Relaxed surfaces of Ge2Nb5S10 (Cmcm)

Miller indices refer to the conventional cell with roughly a = 16.8 Å, b = 5.8 Å, c = 13.5 Å. A slab's termination, or an adsorbate's site, needn't be the most stable one. Unless it was free, the lattice is the bulk crystal's, which may come from another functional.

A (001) slab (4 Ge, 10 Nb and 20 S atoms), relaxed in r2SCAN+rVV10:
34
Lattice="5.7858 0 0 2.8929 8.3665 0 0 0 28.2918" pbc="T T F"
Ge 2.93 1.681 7.834
S 0.926 1.677 9.179
S 3.883 3.414 9.203
S 6.733 5.027 9.215
S 3.834 6.688 9.208
S 6.782 8.322 9.195
Nb 0.051 0.001 10.775
Nb 2.893 1.683 10.751
Nb 5.815 3.354 10.778
Nb 2.845 5.046 10.775
Nb 5.735 6.681 10.751
S 0.968 1.687 12.341
S 3.856 3.369 12.321
S 6.732 5.024 12.349
S 6.763 8.365 12.309
S 3.842 6.692 12.352
Ge 2.913 1.81 14.076
Ge 5.766 6.556 14.216
S 4.837 1.674 15.94
S 1.947 3.342 15.943
S 1.916 0.002 15.983
S 4.822 4.997 15.971
S 7.711 6.679 15.951
Nb 5.735 -0.001 17.516
Nb 2.944 1.686 17.541
Nb 5.834 3.321 17.517
Nb 2.863 5.013 17.514
Nb 5.786 6.683 17.541
S 1.897 0.045 19.096
S 4.844 1.678 19.084
S 1.946 3.339 19.077
S 4.796 4.953 19.089
S 7.753 6.689 19.113
Ge 5.749 6.685 20.458

A (312) slab (12 Ge, 30 Nb and 60 S atoms), relaxed in r2SCAN+rVV10:
102
Lattice="12.0548 0 0 -3.724 15.7184 0 0 0 25.1345" pbc="T T F"
S 0.72 1.849 6.444
S 5.056 11.094 6.935
S 8.765 8.493 7.421
S 1.741 10.533 7.53
S 6.338 0.289 7.786
S 9.575 2.595 7.85
Nb 2.278 2.073 8.134
Ge 9.15 6.341 8.126
Ge 1.502 14.011 8.085
S 5.601 7.954 8.228
Nb 6.834 9.988 8.174
Ge 3.442 12.163 8.298
Nb 11.623 1.533 8.545
S -0.698 15.596 8.495
Nb 3.83 9.591 8.716
S 2.483 7.527 8.896
S 8.846 11.046 9.03
Nb 8.216 1.238 9.207
S 8.192 15.012 9.165
Nb 0.823 9.195 9.317
S 6.332 2.899 9.375
S -0.723 7.229 9.361
Nb 4.969 0.885 9.791
S 4.962 14.664 9.775
Nb 9.358 8.702 9.853
S 5.636 10.625 10.121
S 7.956 6.631 10.201
S 3.107 2.631 10.297
Ge -0.237 4.843 10.313
Nb 1.684 0.443 10.526
S 1.673 14.222 10.539
Nb 6.134 8.274 10.647
S 2.467 10.213 10.721
S -0.153 2.084 10.855
S 4.759 6.239 10.947
Nb 10.511 0.019 11.1
S -0.795 9.785 11.075
S -1.58 13.839 11.25
Nb 2.905 7.855 11.32
Ge 5.249 3.775 11.367
Ge 9.038 11.689 11.376
S 8.675 1.649 11.493
S 1.544 5.783 11.591
Nb 3.564 15.286 11.752
Nb -0.355 7.42 11.881
S 8.023 9.287 11.867
S 7.29 13.43 11.883
S 5.414 1.157 12.219
S 10.333 5.317 12.181
S 4.018 13.002 12.502
Nb 0.227 14.877 12.532
Nb 8.545 6.996 12.603
S 4.754 8.872 12.633
S 7.082 4.998 12.916
S 2.163 0.838 12.953
S 1.483 8.444 13.252
S 0.749 12.587 13.267
Nb -2.928 14.453 13.254
Nb 5.208 6.588 13.383
S 10.952 0.372 13.543
S 3.821 4.506 13.641
Ge 7.248 2.38 13.767
Ge -0.265 10.185 13.758
Nb 5.868 14.019 13.814
S -1.703 8.035 13.885
Nb 1.985 6.137 14.035
S -2.487 12.089 14.059
S 4.013 15.634 14.187
S 0.594 4.071 14.28
S 6.305 11.66 14.414
Nb 2.639 13.6 14.487
Nb -1.242 5.712 14.609
S 7.099 7.652 14.595
Ge 0.678 1.312 14.821
S 9.389 3.524 14.838
S 0.816 15.242 14.934
S 3.136 11.248 15.014
Nb 7.527 5.27 15.343
Nb -0.586 13.172 15.281
S 3.81 7.21 15.36
S 6.164 3.256 15.76
Nb 7.949 12.679 15.818
S -2.56 14.644 15.773
Nb 4.281 4.917 15.928
S 0.58 6.862 15.969
S -0.073 10.828 16.104
S 6.289 14.346 16.238
Nb 4.942 12.283 16.419
Nb 0.873 4.622 16.59
S 9.47 6.278 16.64
Ge 5.33 9.71 16.836
S 3.171 13.919 16.906
Nb 10.218 4.082 17
Ge 7.271 7.862 17.049
Nb 1.938 11.886 16.96
Ge -0.378 15.533 17.008
S 2.921 3.56 17.285
S 6.158 5.866 17.349
S 7.031 11.34 17.604
S 0.007 13.381 17.714
S 3.716 10.78 18.199
S -0.278 4.306 18.69

A (111) slab (12 Ge, 30 Nb and 60 S atoms), relaxed in r2SCAN+rVV10:
102
Lattice="8.8526 0 0 1.8907 14.5764 0 0 0 30.0012" pbc="T T F"
S 2.962 14.422 6.631
S 9.247 6.99 6.654
S 7.48 13.96 7.536
Nb 9.845 13.845 7.816
Ge 3.929 3.608 8.008
S 6.045 4.605 8.163
S 3.233 7.787 8.24
Ge 9.763 8.61 8.231
Nb 1.631 5.833 8.256
S 1.91 11.783 8.438
Nb 3.675 13.479 8.742
S 0.55 4.022 9.298
S 6.317 7.54 9.34
S 5.104 11.554 9.306
Nb 4.39 5.956 9.359
S 8.852 0.272 9.727
Nb 7.054 13.058 9.7
Nb 7.493 5.476 10.196
S 9.446 7.027 10.194
S 3.711 3.783 10.392
Ge 4.635 8.93 10.378
S 8.187 11.062 10.377
S 5.119 14.434 10.502
Nb 10.099 12.634 10.669
Nb 1.86 5.15 11.214
S 6.868 3.384 11.308
S 2.551 10.669 11.461
S 3.75 6.784 11.586
S 8.206 13.995 11.589
Nb 4.456 12.256 11.656
Ge 8.11 1.405 12.16
Nb 5.037 4.753 12.245
S 1.255 3.033 12.348
S 6.941 6.34 12.42
S 5.695 10.245 12.413
S 2.54 13.525 12.625
Nb 7.57 11.838 12.67
Ge 2.692 0.758 13.05
Nb 8.179 4.352 13.25
S 4.428 2.628 13.384
S 8.85 9.837 13.423
S 1.23 5.965 13.473
S 5.712 13.157 13.611
Nb 1.889 11.407 13.736
Nb 2.517 3.952 14.295
S 7.549 2.217 14.401
S 4.456 5.545 14.525
Ge 8.096 7.646 14.497
S 3.176 9.429 14.481
S 8.841 12.761 14.613
Nb 5.066 11.024 14.684
Nb 5.677 3.552 15.318
S 1.902 1.816 15.388
S 7.567 5.148 15.52
Ge 2.648 6.93 15.504
S 6.287 9.032 15.476
S 3.194 12.359 15.6
Nb 8.227 10.625 15.706
Nb 8.854 3.17 16.265
S 5.031 1.419 16.391
S 9.514 8.612 16.528
S 1.894 4.739 16.578
S 6.315 11.948 16.617
Nb 2.565 10.225 16.752
Ge 8.052 13.818 16.951
Nb 3.173 2.738 17.331
S 8.203 1.051 17.376
S 5.048 4.331 17.588
S 3.803 8.237 17.582
S 9.488 11.544 17.653
Nb 5.707 9.824 17.756
Ge 2.633 13.171 17.841
Nb 6.287 2.32 18.346
S 2.537 0.582 18.412
S 6.993 7.793 18.415
S 8.192 3.907 18.54
S 3.875 11.192 18.693
Nb 8.883 9.426 18.787
Nb 0.644 1.942 19.333
S 5.624 0.142 19.5
S 2.556 3.514 19.624
Ge 6.108 5.647 19.623
S 7.032 10.793 19.609
S 1.297 7.55 19.807
Nb 3.25 9.101 19.806
Nb 3.689 1.518 20.301
S 1.891 14.304 20.274
Nb 6.354 8.62 20.642
S 5.639 3.022 20.696
S 4.426 7.037 20.662
S 10.193 10.555 20.703
Nb 7.068 1.098 21.259
S 8.833 2.793 21.564
Nb 9.112 8.743 21.745
Ge 0.98 5.966 21.77
S 7.511 6.79 21.761
S 4.698 9.972 21.838
Ge 6.814 10.968 21.993
Nb 0.898 0.731 22.185
S 3.263 0.616 22.465
S 1.496 7.586 23.347
S 7.781 0.155 23.37

A (513) slab (20 Ge, 50 Nb and 100 S atoms), relaxed in r2SCAN+rVV10:
170
Lattice="16.1536 0 0 1.7429 16.6188 0 0 0 27.3297" pbc="T T F"
S 10.091 12.321 6.845
S 14.042 0.141 7.692
S 15.365 13.517 7.717
S 14.757 3.417 7.778
S 14.975 6.727 7.764
Ge 13.874 15.362 7.855
S 5.978 2.782 8.028
S 6.305 6.094 8.009
S 6.778 9.477 8.046
S 7.443 16.033 7.998
S 16.708 10.003 8.194
S 6.935 12.717 8.189
Nb 7.52 0.974 8.416
Nb 7.867 4.269 8.447
Nb 8.205 7.503 8.448
Nb 8.672 11.051 8.369
Nb 8.915 14.103 8.367
Ge 11.49 13.257 8.518
Ge 3.192 2.997 9.029
Ge 4.5 9.704 9.023
S 2.266 16.454 9.248
S 1.92 13.259 9.329
Nb 15.099 1.764 9.449
Nb 15.681 8.228 9.366
Nb 16.373 15.061 9.367
Nb 15.525 4.972 9.452
S 1.372 6.531 9.545
Nb 16.039 11.852 9.482
S 9.403 9.178 9.816
S 10.103 15.773 9.787
S 8.689 2.468 9.885
S 1.026 3.156 9.881
S 9.073 5.822 9.913
S 12.733 1.952 10.107
Ge 11.329 3.9 10.098
S 13.171 5.381 10.097
S 9.778 12.409 10.066
S 13.441 8.658 10.15
S 13.749 11.929 10.172
S 13.988 15.303 10.268
Nb 6.256 2.728 10.538
S 4.541 4.567 10.533
Nb 6.63 6.016 10.519
Nb 7.67 16.062 10.539
S 4.206 1.278 10.564
S 4.966 7.876 10.577
Nb 6.992 9.386 10.6
S 5.306 11.271 10.64
Nb 7.353 12.718 10.625
S 5.695 14.574 10.606
Ge 2.887 14.866 10.899
Ge 2.195 7.936 11.212
Nb 13.692 3.57 11.798
Nb 14.441 10.211 11.822
Nb 14.686 13.503 11.829
Nb 13.282 0.295 11.86
S 15.324 1.676 11.907
S 15.682 5.079 11.919
Nb 14.007 6.922 11.852
S 16.031 8.332 11.876
S 16.442 11.692 11.854
S 16.654 15.05 11.878
S 6.841 0.999 12.234
S 7.172 4.304 12.239
S 7.57 7.596 12.237
S 8.307 14.355 12.241
S 7.941 10.945 12.285
Ge 10.042 9.153 12.462
S 10.917 0.473 12.62
Ge 9.03 2.271 12.609
S 11.289 3.864 12.578
S 11.645 7.174 12.558
S 12.104 10.503 12.626
S 12.372 13.767 12.659
S 2.854 3.096 13.031
Nb 4.837 4.547 13.016
S 3.201 6.454 13.008
S 3.592 9.764 13.043
S 4.306 16.377 13.026
Nb 4.526 1.272 13.054
Nb 5.224 7.923 13.072
Nb 5.612 11.148 13.11
S 4.001 13.043 13.056
Nb 5.964 14.565 13.076
Ge 16.464 3.345 13.549
Ge 1.432 13.274 13.781
Nb 12.284 5.47 14.22
S 13.59 0.242 14.304
Nb 11.932 2.054 14.253
S 13.896 3.576 14.274
S 14.305 6.854 14.286
Nb 12.672 8.695 14.257
S 14.695 10.164 14.322
Nb 13.059 12.072 14.314
S 15.042 13.523 14.299
Nb 13.37 15.347 14.275
S 5.525 2.852 14.671
S 5.792 6.116 14.704
Ge 8.866 14.348 14.721
S 6.979 16.146 14.71
S 6.252 9.445 14.772
S 6.608 12.755 14.752
Ge 7.854 7.466 14.867
S 9.956 5.673 15.045
S 9.589 2.264 15.089
S 10.326 9.023 15.093
S 10.724 12.315 15.09
S 11.055 15.619 15.096
S 2.214 11.539 15.411
S 2.572 14.943 15.423
S 1.242 1.569 15.452
Nb 3.21 3.115 15.501
S 1.455 4.927 15.476
Nb 3.455 6.408 15.508
S 1.866 8.287 15.454
Nb 3.89 9.696 15.478
Nb 4.204 13.049 15.532
Nb 4.614 16.323 15.47
Ge 15.701 8.683 16.118
Ge 15.009 1.753 16.431
S 12.202 2.045 16.724
Nb 10.544 3.901 16.704
S 12.59 5.347 16.689
Nb 10.904 7.233 16.73
Nb 10.227 0.557 16.791
S 12.93 8.743 16.753
Nb 11.267 10.603 16.811
S 13.355 12.052 16.797
Nb 11.641 13.891 16.792
S 13.69 15.341 16.766
S 3.908 1.315 17.061
S 4.147 4.689 17.158
S 4.456 7.961 17.179
S 4.726 11.238 17.233
Ge 6.568 12.718 17.232
S 5.163 14.667 17.222
S 8.118 4.21 17.264
S 8.823 10.797 17.417
S 16.871 13.462 17.449
S 9.208 14.151 17.444
S 7.794 0.846 17.542
S 8.493 7.441 17.514
Nb 1.858 4.767 17.848
S 16.525 10.088 17.785
Nb 2.371 11.647 17.878
Nb 2.797 14.854 17.881
Nb 1.523 1.558 17.962
S 15.977 3.36 18
Nb 2.216 8.39 17.964
S 15.63 0.165 18.082
Ge 13.396 6.914 18.307
Ge 14.705 13.621 18.301
Ge 6.406 3.362 18.812
Nb 9.692 9.116 18.882
Nb 10.029 12.349 18.883
Nb 10.377 15.644 18.914
Nb 8.982 2.515 18.963
Nb 9.225 5.568 18.961
S 10.961 3.902 19.141
S 1.188 6.616 19.136
S 10.453 0.586 19.332
S 11.118 7.142 19.284
S 11.592 10.525 19.32
S 11.918 13.837 19.301
Ge 4.022 1.257 19.475
S 2.531 3.102 19.613
S 2.922 9.892 19.566
S 3.139 13.202 19.552
S 3.855 16.478 19.638
S 7.805 4.297 20.485

A (512) slab (16 Ge, 40 Nb and 80 S atoms), relaxed in r2SCAN+rVV10 with the first 56 atoms held:
136
Lattice="16.1536 0 0 6.9238 15.208 0 0 0 24.5707" pbc="T T F"
Nb 5.949 2.814 10.332
Nb 14.711 4.312 10.324
Nb 7.33 5.865 10.35
Nb 16.092 7.363 10.342
Nb 8.704 8.844 10.312
Nb 17.486 10.41 10.327
Nb 10.104 11.951 10.343
Nb 18.861 13.434 10.331
Nb 11.479 14.975 10.347
Nb 13.338 1.333 10.362
S 3.606 2.044 10.599
S 4.976 5.077 10.621
S 6.353 8.13 10.614
S 7.752 11.139 10.6
S 9.131 14.219 10.6
S 11.31 2.189 11.494
S 12.722 5.255 11.51
S 14.089 8.278 11.481
S 15.489 11.32 11.484
S 16.859 14.353 11.506
Ge 1.459 3.087 11.555
Ge 12.997 10.691 11.555
S 6.218 0.855 11.83
Ge 10.08 4.517 11.782
S 10.356 9.953 11.826
Ge 21.619 12.122 11.782
S 11.767 13.019 11.842
S 7.588 3.888 11.852
S 8.989 6.93 11.856
S 13.946 0.989 12.736
S 15.325 4.069 12.737
S 16.724 7.078 12.722
S 18.101 10.131 12.715
S 19.472 13.164 12.737
Nb 11.599 0.233 12.99
Nb 4.216 1.774 13.005
Nb 12.973 3.257 12.994
Nb 5.591 4.798 13.009
Nb 14.374 6.364 13.024
Nb 6.985 7.845 12.994
Nb 15.748 9.343 12.986
Nb 8.366 10.896 13.012
Nb 17.128 12.394 13.005
Nb 9.74 13.875 12.975
S 1.865 0.962 13.262
S 3.244 4.042 13.263
S 4.642 7.075 13.262
S 6.012 10.108 13.284
S 7.389 13.161 13.276
S 9.601 1.144 14.147
S 15.125 13.309 14.143
Ge 7.11 0.514 14.217
S 10.972 4.176 14.169
S 12.347 7.221 14.157
Ge 18.648 8.118 14.217
S 13.758 10.286 14.172
S 15.534 3.889 6.093
S 18.649 9.973 6.23
S 18.325 6.343 6.932
S 15.787 0.126 7.14
S 21.525 12.303 7.245
Nb 15.157 2.385 7.843
Nb 16.424 5.238 7.824
S 3.854 0.093 7.907
S 5.217 3.127 7.909
S 6.718 6.123 7.86
Nb 17.828 8.477 7.882
S 7.994 9.204 7.888
Nb 19.352 11.503 7.887
S 9.446 12.23 7.854
Nb 20.533 14.402 7.895
Nb 6.158 0.888 8.014
Nb 7.517 3.818 7.96
Nb 8.997 7.013 7.964
Nb 10.292 9.935 7.983
Nb 11.723 13.088 7.967
Ge 7.211 13.44 8.637
S 13.076 3.155 8.695
S 14.517 6.341 8.708
S 17.257 12.324 8.712
S 11.66 0.253 8.783
S 15.818 9.308 8.767
Ge 12.315 5.45 9.067
Ge 4.765 6.998 9.132
S 12.173 10.994 9.139
S 8.038 1.863 9.243
S 9.356 4.894 9.174
S 10.824 7.943 9.24
S 13.55 14.017 9.222
Ge 16.34 14.562 9.163
S 15.761 2.045 10.119
S 17.122 5.054 10.082
S 18.473 8.145 10.132
S 19.874 11.097 10.158
S 21.217 14.264 10.15
S 11.438 14.953 14.438
S 5.896 2.843 14.509
S 7.282 5.88 14.466
S 9.983 11.975 14.54
S 8.571 8.962 14.555
Ge 16.03 1.861 14.657
Ge 11.427 9.706 14.966
S 13.576 2.967 15.397
S 15.109 5.871 15.356
S 17.869 12.107 15.364
S 19.191 15.101 15.391
S 16.328 9.132 15.47
S 21.626 12.217 15.548
Nb 3.876 3.738 15.604
Nb 6.547 9.877 15.65
Nb 15.534 11.511 15.634
Nb 7.976 12.877 15.646
Nb 2.525 0.712 15.712
Nb 11.198 2.155 15.72
Nb 12.718 5.314 15.662
Nb 5.2 6.797 15.658
Nb 14.011 8.165 15.684
Nb 16.778 14.34 15.688
S 2.893 6.022 15.882
S 4.198 9.039 15.912
S 1.54 2.94 16.054
S 7.114 15.2 16.11
Ge 19.854 13.022 16.728
Ge 7.727 5.716 16.885
Ge 11.911 14.751 16.905
S 12.445 9.509 16.986
S 4.153 1.744 17.219
S 11.171 4.066 17.173
S 5.512 4.883 17.184
S 6.781 7.875 17.216
S 7.985 11.067 17.183
S 9.701 14.001 17.231
S 9.896 0.93 17.338
S 15.447 13.005 17.395
Ge 15.481 6.738 17.573
S 13.216 6.553 17.708

A (512) slab (16 Ge, 40 Nb and 80 S atoms), relaxed in r2SCAN+rVV10 with the first 54 atoms held:
136
Lattice="16.1536 0 0 6.9238 15.208 0 0 0 25.2025" pbc="T T F"
S 15.688 2.047 10.993
S 17.065 5.1 10.986
S 18.435 8.133 11.008
S 19.834 11.166 11.007
S 21.212 14.246 11.007
Nb 8.704 8.844 11.245
Nb 13.338 1.333 11.295
Nb 5.949 2.814 11.265
Nb 14.711 4.312 11.257
Nb 7.33 5.865 11.283
Nb 16.092 7.363 11.275
Nb 17.486 10.41 11.26
Nb 10.104 11.951 11.276
Nb 18.861 13.434 11.264
Nb 11.479 14.975 11.28
S 3.606 2.044 11.532
S 6.353 8.13 11.547
S 7.752 11.139 11.533
S 9.131 14.219 11.533
S 4.976 5.077 11.555
S 11.31 2.189 12.427
S 12.722 5.255 12.443
S 14.089 8.278 12.414
S 15.489 11.32 12.417
S 16.859 14.353 12.439
Ge 1.459 3.087 12.488
Ge 12.997 10.691 12.488
Ge 10.08 4.517 12.715
Ge 21.619 12.122 12.715
S 6.218 0.855 12.763
S 7.588 3.888 12.785
S 8.989 6.93 12.789
S 10.356 9.953 12.759
S 11.767 13.019 12.775
S 18.101 10.131 13.648
S 13.946 0.989 13.669
S 15.325 4.069 13.67
S 16.724 7.078 13.655
S 19.472 13.164 13.67
Nb 11.599 0.233 13.923
Nb 4.216 1.774 13.938
Nb 12.973 3.257 13.927
Nb 5.591 4.798 13.942
Nb 6.985 7.845 13.927
Nb 15.748 9.343 13.919
Nb 8.366 10.896 13.946
Nb 17.128 12.394 13.938
Nb 9.74 13.875 13.908
Nb 14.374 6.364 13.957
S 1.865 0.962 14.195
S 3.244 4.042 14.196
S 4.642 7.075 14.195
S 6.012 10.108 14.217
S 7.389 13.161 14.21
S 11.587 13.218 6.276
S 11.18 9.438 6.506
S 7.404 2.601 6.713
Ge 12.608 11.24 6.77
S 15.363 3.998 7.029
S 10.327 6.05 7.006
S 18.497 10.001 7.111
Ge 4.281 1.8 7.162
S 15.099 14.879 7.459
S 18.198 6.388 7.761
S 15.632 0.213 7.951
S 21.318 12.4 7.99
Nb 6.376 0.884 8.587
Nb 10.498 9.979 8.648
Nb 11.813 12.901 8.631
Nb 7.503 3.742 8.651
Nb 8.967 6.997 8.654
S 3.994 0.07 8.802
Nb 15.015 2.461 8.757
Nb 16.314 5.328 8.752
S 6.705 6.1 8.764
Nb 17.746 8.484 8.775
S 8.125 9.238 8.816
Nb 19.188 11.511 8.773
Nb 20.404 14.512 8.792
S 5.188 3.139 8.924
S 9.509 12.187 8.852
Ge 11.49 5.697 8.977
Ge 6.971 13.477 9.304
Ge 15.82 14.664 9.574
S 13.024 3.226 9.727
S 14.423 6.324 9.733
S 15.771 9.319 9.728
S 17.203 12.379 9.704
S 11.568 0.246 9.787
S 9.3 4.891 10.03
S 7.993 1.925 10.14
Ge 4.791 6.983 10.074
S 10.756 7.964 10.064
S 12.164 10.975 10.129
S 13.444 14.053 10.107
S 9.633 1.155 15.095
S 10.914 4.233 15.073
S 12.321 7.244 15.138
Ge 18.286 8.225 15.128
S 15.085 13.283 15.063
S 13.777 10.317 15.172
S 11.509 14.962 15.416
S 5.874 2.829 15.499
S 7.306 5.889 15.474
S 8.654 8.884 15.47
S 10.053 11.982 15.476
Ge 7.257 0.544 15.628
Ge 16.106 1.731 15.898
Ge 11.587 9.511 16.226
S 17.89 12.069 16.278
Nb 2.674 0.696 16.411
S 13.568 3.021 16.351
Nb 3.89 3.697 16.43
S 14.952 5.97 16.387
Nb 5.331 6.724 16.427
S 16.373 9.108 16.439
Nb 8.062 12.747 16.446
S 19.083 15.138 16.4
Nb 14.111 8.211 16.549
Nb 6.763 9.88 16.45
Nb 11.264 2.307 16.571
Nb 12.579 5.229 16.554
Nb 15.574 11.466 16.552
Nb 16.701 14.324 16.616
S 1.759 2.808 17.213
S 7.446 14.995 17.252
S 4.879 8.82 17.441
S 7.979 0.329 17.744
Ge 18.796 13.408 18.04
S 4.58 5.207 18.092
S 12.751 9.158 18.197
S 7.715 11.21 18.174
Ge 10.469 3.968 18.432
S 15.673 12.607 18.489
S 11.898 5.77 18.697
S 11.49 1.991 18.927

A (511) slab (16 Ge, 40 Nb and 80 S atoms), relaxed in r2SCAN+rVV10:
136
Lattice="14.6985 0 0 -5.6937 15.71 0 0 0 25.8683" pbc="T T F"
Ge -0.26 3.487 7.599
S 10.225 1.95 7.932
S 6.458 11.276 7.923
S 5.376 14.419 7.92
S 8.796 4.981 7.95
S 7.615 8.082 7.959
Nb 4.12 1.594 8.369
Nb 3.075 4.585 8.408
Nb 1.868 7.769 8.362
Nb 0.765 10.97 8.364
Nb -0.358 14 8.361
Ge 6.716 5.959 8.527
Ge 4.417 12.356 8.451
S 1.859 2.47 8.639
S 0.802 5.569 8.618
S -0.304 8.796 8.612
S -2.546 15.059 8.572
S 8.184 15.373 8.623
S 11.584 6.056 8.698
S 10.425 9.105 8.715
S -1.456 11.883 8.659
S 9.263 12.294 8.653
S 6.107 0.449 9.216
S 13.007 2.965 9.234
S 3.835 6.724 9.323
Nb 9.361 6.964 9.312
S 2.717 9.83 9.281
Nb 7.083 13.244 9.272
Nb 11.724 0.753 9.359
S 5.031 3.56 9.4
Nb 10.614 3.845 9.366
Nb 8.201 10.118 9.369
S 1.601 13.032 9.359
Ge -4.819 14.27 9.905
Ge -2.56 8.016 10.044
S 9.831 0.031 10.78
S 8.687 3.176 10.779
S 6.337 9.411 10.812
Nb 3.105 2.858 10.877
Nb 1.947 6.074 10.876
S 7.447 6.265 10.864
Nb 0.847 9.164 10.87
Nb -0.279 12.294 10.874
S 5.158 12.585 10.863
Nb -1.458 15.496 10.863
Ge 7.626 1.05 11.386
S 2.05 0.725 11.521
S -0.215 7.026 11.547
S -1.324 10.16 11.52
S 9.247 10.468 11.54
S -2.474 13.302 11.486
S 12.725 1.018 11.596
S 0.935 3.902 11.551
S 11.535 4.277 11.61
S 10.327 7.325 11.608
Ge 3.937 10.244 11.622
S 8.057 13.613 11.576
Nb 10.498 2.045 12.12
S 3.763 4.918 12.14
Nb 9.287 5.158 12.146
Nb 8.138 8.322 12.114
Nb 7.028 11.424 12.093
S 4.942 1.768 12.167
S 2.672 8.054 12.191
S 1.544 11.206 12.184
S 0.345 14.338 12.155
Nb 5.869 14.619 12.163
Ge 13.461 3.186 12.824
Ge -4.456 12.524 13.044
Nb 3.136 1.091 13.706
S 8.66 1.372 13.713
S 7.461 4.503 13.684
S 6.333 7.656 13.677
Nb -0.282 10.552 13.722
S 5.242 10.792 13.729
Nb -1.493 13.665 13.748
S 4.062 13.942 13.701
Nb 1.976 4.286 13.775
Nb 0.867 7.388 13.754
Ge 5.068 5.466 14.246
S 0.947 2.097 14.293
S -0.243 5.242 14.328
S 10.328 5.55 14.348
S -1.322 8.384 14.261
S 9.22 8.684 14.322
S -2.53 11.433 14.259
S 8.07 11.808 14.317
S -3.72 14.692 14.273
S 6.954 14.985 14.347
S 11.479 2.408 14.382
Ge 1.379 14.66 14.483
Nb 10.463 0.214 15.005
S 3.847 3.125 15.005
Nb 9.284 3.416 14.994
Nb 8.158 6.546 14.998
S 1.558 9.444 15.005
Nb 7.057 9.636 14.992
Nb 5.9 12.852 14.991
S 2.668 6.299 15.057
S 0.317 12.534 15.089
S -0.826 15.679 15.088
Ge 11.565 7.694 15.824
Ge 13.824 1.44 15.964
S 7.404 2.678 16.509
Nb 0.803 5.592 16.499
S 5.17 8.986 16.545
Nb -1.61 11.865 16.502
S 3.973 12.15 16.468
Nb -2.72 14.957 16.509
Nb 1.921 2.466 16.597
S 6.288 5.88 16.587
Nb -0.356 8.746 16.556
S -4.002 12.745 16.635
S 2.898 15.261 16.652
S 0.821 0.337 17.245
S -0.258 3.416 17.216
S 10.46 3.827 17.209
S -1.42 6.605 17.154
S -2.58 9.654 17.171
S 7.146 13.239 17.229
S 11.551 0.651 17.296
S 9.308 6.914 17.257
Ge 2.289 9.751 17.341
S 8.202 10.141 17.25
Ge 4.588 3.354 17.417
Nb 9.363 1.71 17.507
Nb 8.24 4.74 17.504
Nb 7.136 7.941 17.506
Nb 5.93 11.125 17.46
Nb 4.885 14.116 17.5
S 3.629 1.291 17.949
S 2.546 4.434 17.945
S 1.389 7.628 17.909
S 0.209 10.729 17.918
S -1.221 13.76 17.936
Ge 9.265 12.223 18.269
